Relaxed structures from a DFT study of a regular O atom near the interface of amorphous HfO2 on amorphous InGaZnO4

They can include metastable forms and reference structures, such as a clean host or a free molecule. Learned potentials proposed many of the starting structures, and made any amorphous part.

A reaction's end (Ga20HHf40In20O160Zn20, charge +1), relaxed in r2SCAN:
261
Lattice="11 0 0 0 11 0 0 0 26.3517" pbc="T T T"
O 7.866 1.049 0.057
O 6.046 8.421 0.102
In 1.717 9.333 0.229
O 4.387 5.717 0.445
O 5.175 0.103 0.462
Ga 0.886 4.358 0.713
O 3.428 8.28 0.67
In 9.529 2.185 0.862
O 10.397 5.628 0.904
Zn 5.216 2.034 0.972
O 0.206 7.989 1.119
O 7.638 9.783 1.533
O 7.2 5.476 1.645
Zn 6.989 7.547 1.588
In 4.826 9.583 1.809
In 1.887 1.062 1.893
In 9.701 9.567 1.852
O 0.738 10.322 1.854
Zn 7.256 0.617 2.033
O 0.766 2.865 1.988
O 1.848 5.386 1.993
O 3.66 2.171 2.196
Ga 8.999 5.543 2.242
In 3.628 6.626 2.195
O 6.599 2.458 2.343
O 8.788 7.479 2.328
Ga 0.645 6.788 2.47
O 9.227 0.919 2.65
O 9.229 3.699 2.624
Zn 6.133 4.263 2.725
O 5.356 7.763 2.775
O 3.196 10.465 2.84
Zn 2.94 3.793 2.886
O 1.975 7.847 3.144
O 5.849 10.882 3.365
O 4.518 4.894 3.458
Ga 1.607 9.638 3.579
Zn 4.231 0.958 3.71
O 10.467 5.955 3.66
Zn 8.115 2.497 3.774
In 0.096 3.863 3.784
O 10.325 9.315 3.93
O 1.217 0.635 4.106
O 7.678 5.97 4.513
In 9.12 7.619 4.526
In 10.185 0.405 4.568
O 1.99 4 4.584
In 5.79 7.143 4.718
Ga 6.832 10.365 4.802
O 3.668 6.805 4.941
O 7.266 8.636 4.998
O 6.853 3.186 5.117
O 8.182 0.623 5.226
O 10.196 2.646 5.19
O 3.719 1.755 5.392
In 3.649 4.789 5.545
O 2.052 9.455 5.454
Ga 7.28 4.79 5.868
Zn 5.418 2.168 6.049
In 1.988 0.664 6.092
Ga 2.966 7.991 6.098
O 5.931 0.109 6.246
O 5.65 5.585 6.301
O 9.875 7.558 6.507
O 10.901 10.755 6.515
O 4.718 8.46 6.715
Zn 0.382 8.822 6.761
Ga 10.62 3.077 6.926
Ga 7.773 1.071 6.999
Ga 4.796 10.169 7.325
O 0.073 4.782 7.416
O 8.355 4.869 7.375
O 1.792 7.441 7.387
O 0.967 1.94 7.611
O 3.277 4.523 7.572
Ga 9.754 6.101 7.577
O 6.438 2.224 7.718
Zn 5.559 6.958 7.698
O 3.125 10.792 7.719
O 9.179 2.176 7.757
Zn 1.732 5.625 8.077
O 8.301 10.669 8.177
In 10.365 0.399 8.452
H 6.652 10.82 8.559
O 7.233 7.155 8.652
O 0.609 9.551 8.839
In 7.768 3.485 8.924
O 5.778 10.501 8.872
Zn 1.941 2.329 9.186
O 4.514 6.487 9.239
Ga 4.165 4.575 9.262
O 10.268 6.675 9.322
In 7.784 8.982 9.268
Ga 2.383 10.049 9.272
Zn 5.406 1.533 9.447
O 3.849 2.727 9.569
O 6.061 4.484 9.981
O 3.684 8.972 9.991
O 2.409 5.423 10.094
Ga 10.984 8.297 10.061
O 2.084 0.508 10.295
O 7.117 1.984 10.289
O 10.038 0.916 10.413
Ga 3.185 7.173 10.518
O 8.986 3.979 10.599
In 6.313 6.58 10.566
O 9.373 8.995 10.63
Ga 9.62 5.699 10.78
O 1.272 2.807 10.958
O 6.499 8.805 10.963
O 1.464 7.923 11.082
O 4.976 0.642 11.201
Ga 4.925 9.816 11.183
In 8.247 0.657 11.363
Zn 0.59 0.57 11.564
In 3.333 1.849 11.582
Ga 1.704 4.454 11.633
O 8.182 6.479 11.598
Zn 6.789 3.363 11.719
O 0.003 5.253 11.897
O 4.545 6.761 11.859
O 3.478 3.933 12.145
In 9.913 3.217 12.428
In 8.658 8.458 12.601
O 0.26 9.912 12.569
O 7.947 2.165 12.886
Ga 4.452 5.249 12.883
O 4.305 9.416 12.859
Ga 1.085 8.31 12.985
O 7.983 10.478 12.999
O 6.185 4.556 13.115
O 10.8 1.531 13.189
O 2.663 1 13.341
O 2.03 6.675 13.45
O 10.418 7.477 13.388
O 1.159 3.903 13.578
Zn 5.591 8.29 13.606
Zn 7.779 5.771 13.704
O 7.272 7.614 13.848
O 9.401 4.587 13.965
Zn 10.344 10.711 13.999
Hf 0.231 5.707 14.141
Zn 3.295 10.323 14.197
Hf 1.444 2.122 14.474
Hf 7.428 0.958 14.622
O 4.273 5.53 14.712
O 1.876 8.857 14.732
O 5.664 2.256 15.05
Hf 2.999 7.13 15.283
Hf 5.671 4.232 15.397
O 4.722 8.216 15.374
O 8.989 10.874 15.362
O 0.69 0.31 15.52
O 7.354 5.178 15.646
O 8.436 2.342 15.72
O 6.103 10.825 15.724
O 2.891 2.632 15.838
O 1.653 5.649 15.83
O 0.096 2.787 15.921
O 10.198 6.001 15.91
O 3.361 10.739 16.089
Hf 9.187 4.255 16.194
Hf 4.535 1.274 16.523
Hf 10.007 1.155 16.576
Hf 1.306 9.725 16.733
Hf 5.855 9.055 16.823
O 7.517 8.032 16.93
O 2.399 7.848 17.139
O 10.805 8.25 17.126
O 5.383 4.275 17.326
Hf 1.77 3.351 17.482
Hf 0.597 6.402 17.451
O 10.884 4.328 17.651
O 10.479 10.594 17.814
O 5.095 7.41 17.935
O 5.855 1.468 18.033
O 8.304 4.616 17.954
Hf 9.042 8.744 18.14
Hf 6.748 6.109 18.16
O 9.331 1.977 18.295
O 3.473 2.278 18.259
O 2.24 10.251 18.363
O 5.095 9.926 18.549
O 7.945 10.388 18.544
O 1.03 1.964 18.64
O 2.112 5.141 18.554
Hf 3.542 8.492 19.024
Hf 5.215 3.214 19.151
O 8.119 7.18 19.205
Hf 9.823 3.779 19.306
O 10.587 6.124 19.318
Hf 9.669 0.414 19.639
Hf 2.561 0.838 19.679
O 5.842 5.282 19.701
O 1.664 7.765 19.69
Hf 6.309 0.254 19.754
O 9.981 8.94 19.971
O 6.841 2.498 20.157
O 4.557 1.274 20.369
Hf 1.385 5.76 20.378
O 8.635 4.779 20.545
O 0.51 0.171 20.611
O 2.992 9.922 20.619
O 0.425 4.025 20.716
O 4.263 7.591 20.666
O 9.688 2.198 20.756
O 4.157 3.829 20.786
O 8.11 0.164 20.913
Hf 9.262 6.691 20.918
Hf 0.797 9.122 21.039
O 2.268 1.994 21.373
O 5.984 9.927 21.449
Hf 4.672 5.714 21.591
Hf 7.524 3.538 21.729
O 0.165 7.022 21.751
Hf 0.379 2.227 21.864
O 7.899 7.829 21.852
O 2.549 5.926 21.99
Hf 4.118 2.333 22.316
O 6.515 5.205 22.283
Hf 4.18 9.224 22.255
Hf 7.897 9.778 22.389
O 2.079 8.685 22.604
O 10.071 9.553 22.566
O 4.024 0.224 22.834
O 6.153 2.413 22.867
O 8.965 5.66 22.867
O 5.091 7.39 23.095
O 4.154 4.287 23.21
O 8.698 2.905 23.252
O 0.612 0.814 23.449
O 0.401 3.396 23.51
Hf 1.534 6.96 23.452
Hf 7.249 6.729 23.552
O 8.511 0.121 24.008
O 7.263 8.76 24.115
O 3.253 2.118 24.289
Hf 9.701 4.415 24.33
Hf 10.396 10.422 24.364
O 3.952 9.267 24.509
O 6.116 0.298 24.558
Hf 7.297 1.991 24.57
O 0.097 6.02 24.602
O 2.955 6.338 24.706
Hf 4.117 0.242 24.859
O 5.887 5.839 24.877
O 0.608 8.631 24.882
Hf 1.203 2.073 24.996
Hf 4.016 4.354 25.178
O 8.481 6.342 25.273
Hf 4.578 7.423 25.312
O 8.264 3.583 25.622
O 5.579 3.059 25.707
Hf 7.272 10.024 25.779
O 10.783 0.826 25.914
O 10.761 3.369 25.92
Hf 10.155 7.276 25.862
O 9.3 9.255 25.902
O 2.276 3.689 26.017
O 2.373 0.392 26.112
Zn 6.925 4.875 26.19

A reaction's end (Ga20HHf40In20O160Zn20, charge +1), relaxed in HSE06:
261
Lattice="11 0 0 0 11 0 0 0 26.3517" pbc="T T T"
O 7.883 1.057 0.061
O 6.057 8.419 0.104
In 1.717 9.327 0.241
O 4.381 5.723 0.419
O 5.184 0.095 0.481
Ga 0.885 4.334 0.72
O 3.432 8.286 0.653
In 9.541 2.15 0.873
O 10.412 5.617 0.882
Zn 5.223 2.03 0.989
O 0.197 7.977 1.125
O 7.67 9.785 1.518
Zn 6.975 7.484 1.569
O 7.197 5.423 1.66
In 4.844 9.563 1.804
In 1.884 1.043 1.9
In 9.704 9.517 1.86
O 0.739 10.299 1.863
O 0.788 2.853 2.002
O 1.856 5.372 1.985
Zn 7.26 0.59 2.066
O 3.647 2.156 2.206
Ga 9.012 5.515 2.205
In 3.629 6.614 2.156
O 8.771 7.441 2.322
O 6.587 2.421 2.376
Ga 0.652 6.767 2.464
O 9.252 3.682 2.611
O 9.229 0.929 2.68
Zn 6.171 4.23 2.843
O 5.346 7.74 2.76
O 3.207 10.442 2.811
Zn 2.955 3.788 2.907
O 1.989 7.825 3.119
O 5.859 10.832 3.421
O 4.514 4.917 3.479
O 10.469 5.929 3.635
Ga 1.646 9.617 3.564
Zn 4.238 0.925 3.688
Zn 8.157 2.47 3.784
In 0.106 3.85 3.789
O 10.266 9.291 3.927
O 1.216 0.597 4.1
O 7.657 5.959 4.537
In 9.091 7.59 4.516
In 10.181 0.367 4.574
O 1.998 4.009 4.599
In 5.784 7.117 4.698
Ga 6.817 10.338 4.881
O 3.69 6.849 4.999
O 7.24 8.602 5.01
O 6.834 3.235 5.051
O 10.215 2.639 5.199
O 8.173 0.608 5.259
O 3.757 1.671 5.398
O 2.053 9.432 5.434
In 3.62 4.846 5.563
Ga 7.263 4.793 5.902
Zn 5.471 2.14 5.972
In 2.01 0.615 6.073
Ga 2.998 8.036 6.161
O 5.633 5.58 6.315
O 5.985 0.065 6.394
O 9.896 7.494 6.464
O 10.935 10.729 6.491
Zn 0.368 8.783 6.73
O 4.714 8.497 6.806
Ga 10.634 3.048 6.941
Ga 7.756 0.98 7.065
O 8.311 4.894 7.425
O 1.791 7.431 7.391
O 0.054 4.756 7.451
Ga 4.837 10.161 7.526
O 0.993 1.908 7.6
O 3.272 4.485 7.587
Ga 9.747 6.088 7.589
O 6.49 2.279 7.666
Zn 5.553 6.961 7.706
O 3.101 10.753 7.718
O 9.183 2.175 7.781
Zn 1.728 5.611 8.085
O 8.406 10.64 8.147
In 10.389 0.371 8.411
O 7.161 7.325 8.694
In 7.786 3.446 8.94
O 0.578 9.545 8.857
Zn 5.46 1.502 9.181
Zn 2.019 2.254 9.155
O 5.618 10.522 9.158
Ga 4.188 4.555 9.258
O 4.505 6.439 9.254
O 10.207 6.658 9.343
In 7.545 9.216 9.297
Ga 2.345 10.008 9.259
O 3.95 2.675 9.581
O 6.104 4.479 9.979
O 3.608 8.898 9.977
O 2.394 5.4 10.106
Ga 10.88 8.316 10.066
O 2.24 0.47 10.327
O 10.166 0.948 10.361
O 7.034 1.878 10.358
In 6.309 6.609 10.538
Ga 3.14 7.137 10.537
O 9.266 9.036 10.601
O 8.894 3.948 10.677
Ga 9.565 5.683 10.793
O 1.383 2.782 10.927
O 1.376 7.889 11.062
O 6.456 8.787 11.064
Ga 4.893 9.815 11.057
H 5.878 1.122 11.273
In 8.454 0.733 11.38
Zn 0.692 0.605 11.569
O 5.07 0.677 11.604
In 3.357 1.928 11.591
Ga 1.679 4.443 11.634
O 8.139 6.462 11.613
Zn 6.902 3.487 11.707
O 10.954 5.2 11.885
O 4.536 6.75 11.856
O 3.462 3.965 12.175
In 8.589 8.481 12.548
O 0.269 9.942 12.544
In 9.899 3.28 12.554
O 4.19 9.425 12.731
O 7.968 2.209 12.882
Ga 4.464 5.26 12.901
Ga 1.046 8.322 12.949
O 8.044 10.541 12.969
O 10.781 1.55 13.164
O 6.189 4.581 13.159
O 2.624 1.039 13.296
O 1.994 6.692 13.436
O 10.376 7.494 13.354
Zn 5.51 8.319 13.486
O 1.1 3.912 13.582
Zn 7.735 5.862 13.778
O 7.218 7.698 13.83
O 9.362 4.659 14.013
Zn 10.318 10.722 13.97
Zn 3.262 10.335 14.13
Hf 0.21 5.753 14.152
Hf 1.427 2.122 14.485
Hf 7.42 0.981 14.614
O 4.255 5.539 14.723
O 1.842 8.866 14.717
O 5.653 2.276 15.062
Hf 2.983 7.16 15.26
O 4.703 8.244 15.303
Hf 5.663 4.251 15.411
O 8.967 10.9 15.355
O 0.666 0.329 15.498
O 8.425 2.371 15.71
O 7.331 5.226 15.706
O 6.094 10.843 15.706
O 2.869 2.638 15.837
O 1.634 5.691 15.813
O 0.077 2.796 15.923
O 10.193 6.027 15.931
O 3.339 10.768 16.028
Hf 9.185 4.278 16.214
Hf 4.533 1.272 16.52
Hf 9.988 1.163 16.568
Hf 1.315 9.747 16.716
Hf 5.852 9.04 16.769
O 7.526 8.052 16.929
O 2.409 7.873 17.122
O 10.818 8.267 17.132
O 5.372 4.269 17.333
Hf 1.77 3.357 17.491
Hf 0.605 6.419 17.454
O 10.889 4.34 17.65
O 10.498 10.612 17.793
O 5.104 7.409 17.889
O 5.855 1.467 18.032
O 8.312 4.612 17.972
Hf 9.05 8.753 18.135
O 3.476 2.277 18.249
Hf 6.76 6.11 18.152
O 9.341 1.974 18.296
O 2.27 10.27 18.34
O 2.109 5.152 18.544
O 5.113 9.92 18.502
O 7.973 10.404 18.543
O 1.039 1.993 18.668
Hf 3.557 8.502 19.007
Hf 5.224 3.207 19.152
O 8.137 7.184 19.2
Hf 9.844 3.759 19.308
O 10.595 6.135 19.321
Hf 9.69 0.398 19.64
Hf 6.324 0.251 19.739
Hf 2.569 0.842 19.68
O 5.85 5.283 19.689
O 1.675 7.77 19.672
O 9.997 9.001 19.954
O 6.844 2.492 20.167
O 4.564 1.27 20.36
Hf 1.386 5.769 20.372
O 8.652 4.756 20.544
O 0.544 0.171 20.608
O 4.272 7.591 20.646
O 3.008 9.918 20.601
O 9.723 2.18 20.749
O 0.432 4.034 20.722
O 4.182 3.825 20.789
O 8.118 0.162 20.909
Hf 9.264 6.664 20.916
Hf 0.812 9.123 21.027
O 2.285 1.998 21.379
O 5.998 9.921 21.431
Hf 4.679 5.717 21.586
Hf 7.52 3.544 21.735
O 0.172 7.03 21.735
Hf 0.397 2.228 21.867
O 7.928 7.825 21.856
O 2.555 5.931 21.978
Hf 4.197 9.223 22.242
Hf 4.131 2.328 22.317
O 6.52 5.214 22.277
Hf 7.912 9.774 22.382
O 2.09 8.686 22.591
O 10.079 9.558 22.568
O 4.044 0.222 22.837
O 6.164 2.42 22.882
O 8.963 5.642 22.858
O 5.097 7.388 23.079
O 8.706 2.903 23.243
O 4.155 4.282 23.204
Hf 1.546 6.964 23.439
O 0.613 0.815 23.452
O 0.402 3.384 23.521
Hf 7.26 6.728 23.553
O 8.514 0.115 24.012
O 7.263 8.764 24.106
O 3.261 2.109 24.294
Hf 9.701 4.414 24.333
Hf 10.404 10.416 24.366
O 3.975 9.265 24.491
O 6.122 0.31 24.583
Hf 7.318 1.987 24.569
O 0.107 6.021 24.58
O 2.966 6.343 24.689
Hf 4.127 0.234 24.863
O 5.902 5.853 24.878
O 0.627 8.633 24.889
Hf 1.205 2.065 24.997
Hf 4 4.358 25.165
O 8.507 6.347 25.253
Hf 4.59 7.428 25.297
O 8.252 3.593 25.595
O 5.565 3.085 25.735
Hf 10.171 7.271 25.847
Hf 7.29 10.024 25.779
O 10.797 0.81 25.918
O 10.748 3.343 25.934
O 9.313 9.242 25.885
O 2.263 3.691 26.001
O 2.38 0.375 26.118
Zn 6.863 4.814 26.211

A reaction's end (Ga20HHf40In20O160Zn20, charge +1), relaxed in HSE06:
261
Lattice="11 0 0 0 11 0 0 0 26.3517" pbc="T T T"
O 7.907 1.059 0.042
O 6.063 8.431 0.086
In 1.716 9.343 0.226
O 4.359 5.748 0.442
O 5.185 0.112 0.476
Ga 0.877 4.347 0.72
O 3.423 8.299 0.667
In 9.564 2.149 0.888
O 10.413 5.635 0.887
Zn 5.219 2.043 1.003
O 0.191 8.002 1.109
O 7.675 9.784 1.503
O 7.205 5.447 1.644
Zn 6.987 7.516 1.571
In 4.828 9.578 1.794
O 0.738 10.318 1.846
In 1.891 1.049 1.906
In 9.707 9.55 1.854
Zn 7.269 0.612 2.011
O 0.774 2.852 1.991
O 1.845 5.377 1.992
O 3.652 2.147 2.214
Ga 9.009 5.524 2.212
In 3.62 6.623 2.207
O 8.788 7.456 2.316
O 6.614 2.438 2.374
Ga 0.632 6.775 2.439
O 9.244 3.686 2.62
O 9.241 0.903 2.653
Zn 6.176 4.249 2.797
O 5.353 7.761 2.756
O 3.197 10.442 2.825
Zn 2.943 3.785 2.876
O 1.956 7.84 3.108
O 5.863 10.854 3.345
O 4.516 4.867 3.445
O 10.468 5.936 3.636
Ga 1.608 9.627 3.554
Zn 4.233 0.918 3.707
Zn 8.139 2.483 3.81
In 0.108 3.859 3.786
O 10.3 9.305 3.918
O 1.214 0.615 4.096
O 7.66 5.984 4.52
In 9.118 7.597 4.509
In 10.191 0.385 4.568
O 2.002 3.975 4.583
In 5.785 7.179 4.707
Ga 6.89 10.374 4.755
O 3.652 6.79 4.859
O 7.286 8.642 4.959
O 6.823 3.232 5.106
O 8.2 0.647 5.227
O 10.208 2.643 5.182
O 3.745 1.63 5.427
O 2.034 9.429 5.416
In 3.644 4.814 5.516
Ga 7.258 4.823 5.882
Zn 5.441 2.164 6.038
Ga 2.939 7.959 6.023
In 1.967 0.635 6.084
O 5.99 0.104 6.21
O 5.628 5.627 6.274
O 9.89 7.507 6.474
O 10.931 10.745 6.498
O 4.706 8.447 6.577
Zn 0.376 8.794 6.748
Ga 10.604 3.045 6.93
Ga 7.745 0.974 7.051
Ga 4.771 10.173 7.145
O 1.804 7.395 7.33
O 0.053 4.751 7.414
O 8.313 4.882 7.402
O 3.298 4.484 7.536
O 0.963 1.919 7.608
Ga 9.749 6.079 7.576
O 6.425 2.154 7.738
Zn 5.536 6.99 7.678
O 3.113 10.719 7.685
O 9.161 2.165 7.759
Zn 1.74 5.581 8.042
O 8.409 10.617 8.112
In 10.38 0.377 8.437
O 7.165 7.256 8.668
O 0.621 9.521 8.822
O 5.673 10.225 8.775
In 7.753 3.443 8.918
Zn 1.995 2.286 9.159
Ga 4.184 4.549 9.23
O 4.467 6.483 9.188
In 7.639 9.125 9.24
O 10.24 6.642 9.324
H 5.034 9.663 9.271
Ga 2.39 10.017 9.274
Zn 5.446 1.39 9.422
O 3.903 2.688 9.558
O 6.065 4.507 9.939
Ga 10.932 8.288 10.03
O 2.401 5.375 10.067
O 3.709 8.984 10.074
O 2.102 0.485 10.27
O 7.093 1.965 10.307
O 10.043 0.898 10.393
In 6.295 6.608 10.534
Ga 3.162 7.127 10.49
O 8.931 3.959 10.635
O 9.315 8.987 10.576
Ga 9.592 5.677 10.784
O 1.333 2.76 10.948
O 1.446 7.919 11.025
O 6.463 8.821 10.999
O 4.939 0.557 11.178
In 8.28 0.695 11.376
Ga 4.903 9.755 11.426
Zn 0.604 0.61 11.544
In 3.356 1.852 11.559
Ga 1.705 4.417 11.612
O 8.15 6.463 11.587
Zn 6.803 3.408 11.695
O 4.519 6.734 11.788
O 10.995 5.201 11.876
O 3.477 3.93 12.158
In 9.877 3.241 12.476
In 8.636 8.466 12.525
O 0.288 9.934 12.556
O 7.936 2.181 12.897
Ga 4.444 5.273 12.87
Ga 1.075 8.315 12.945
O 7.945 10.492 12.969
O 6.168 4.567 13.113
O 4.349 9.381 13.081
O 10.797 1.562 13.183
O 2.666 1.034 13.33
O 10.417 7.477 13.321
O 2.039 6.724 13.434
O 1.167 3.921 13.592
Zn 7.763 5.791 13.698
O 7.356 7.651 13.863
O 9.413 4.619 13.97
Zn 5.724 8.438 13.962
Zn 10.35 10.725 13.982
Hf 0.259 5.736 14.124
Zn 3.22 10.376 14.253
Hf 1.439 2.141 14.479
Hf 7.394 0.969 14.618
O 4.296 5.594 14.695
O 1.86 8.877 14.748
O 5.635 2.27 15.086
Hf 3.032 7.203 15.29
O 8.954 10.893 15.321
Hf 5.65 4.253 15.403
O 0.644 0.315 15.518
O 7.358 5.139 15.615
O 4.759 8.247 15.604
O 8.423 2.351 15.711
O 6.062 10.822 15.731
O 1.679 5.723 15.803
O 2.872 2.649 15.862
O 0.087 2.79 15.93
O 10.229 5.993 15.902
O 3.251 10.81 16.135
Hf 9.188 4.273 16.175
Hf 9.963 1.165 16.547
Hf 4.522 1.263 16.556
Hf 1.292 9.733 16.74
O 7.547 7.828 16.946
O 10.806 8.24 17.125
Hf 6.015 9.127 17.053
O 2.408 7.866 17.164
O 5.399 4.347 17.344
Hf 0.615 6.4 17.435
Hf 1.756 3.322 17.511
O 10.89 4.324 17.668
O 10.354 10.579 17.771
O 8.32 4.614 17.949
O 5.877 1.523 18.04
O 5.192 7.521 18.114
Hf 9.027 8.677 18.136
Hf 6.777 6.115 18.181
O 9.31 1.93 18.303
O 3.473 2.283 18.279
O 7.569 10.095 18.311
O 2.13 10.238 18.423
O 2.109 5.133 18.549
O 4.921 10.068 18.559
O 1.009 1.929 18.663
Hf 3.533 8.523 19.053
Hf 5.227 3.249 19.171
Hf 9.816 3.721 19.291
O 10.6 6.169 19.321
O 8.154 7.167 19.272
Hf 6.297 0.281 19.72
Hf 9.842 0.388 19.651
Hf 2.591 0.827 19.706
O 5.849 5.286 19.736
O 1.682 7.763 19.718
O 10.013 9.109 19.911
O 6.838 2.519 20.197
O 4.573 1.295 20.389
Hf 1.38 5.764 20.365
O 8.649 4.73 20.534
O 3.003 9.931 20.644
O 8.153 0.069 20.708
O 0.602 0.19 20.667
O 0.404 4.041 20.712
O 4.254 7.621 20.716
O 9.76 2.149 20.752
O 4.17 3.845 20.804
Hf 9.269 6.616 20.949
Hf 0.826 9.12 21.049
O 2.295 2.028 21.374
O 6.013 9.962 21.453
Hf 4.663 5.735 21.603
O 0.16 7.044 21.748
Hf 7.496 3.59 21.762
Hf 0.413 2.256 21.882
O 7.962 7.83 21.869
O 2.535 5.921 21.984
Hf 4.131 2.348 22.331
O 6.504 5.253 22.301
Hf 4.205 9.236 22.276
Hf 7.928 9.785 22.33
O 10.105 9.588 22.538
O 2.099 8.684 22.613
O 4.044 0.243 22.851
O 6.163 2.442 22.901
O 8.938 5.621 22.859
O 5.106 7.416 23.12
O 8.719 2.909 23.225
O 4.156 4.3 23.22
Hf 1.54 6.961 23.444
O 0.628 0.837 23.459
O 0.413 3.41 23.533
Hf 7.243 6.761 23.573
O 8.522 0.15 23.95
O 7.282 8.804 24.074
O 3.263 2.131 24.305
Hf 9.702 4.416 24.335
Hf 10.402 10.438 24.349
O 3.965 9.287 24.516
O 6.128 0.325 24.584
Hf 7.341 1.985 24.557
O 0.091 6.033 24.581
O 2.956 6.348 24.696
Hf 4.131 0.257 24.874
O 5.889 5.866 24.899
O 0.618 8.648 24.879
Hf 1.211 2.075 25.01
Hf 4 4.373 25.183
O 8.495 6.379 25.251
Hf 4.57 7.435 25.328
O 8.245 3.605 25.575
O 5.559 3.106 25.761
Hf 10.163 7.296 25.84
Hf 7.287 10.027 25.762
O 10.797 0.815 25.909
O 10.741 3.351 25.938
O 9.308 9.267 25.857
O 2.26 3.702 26.014
O 2.38 0.396 26.122
Zn 6.861 4.815 26.207
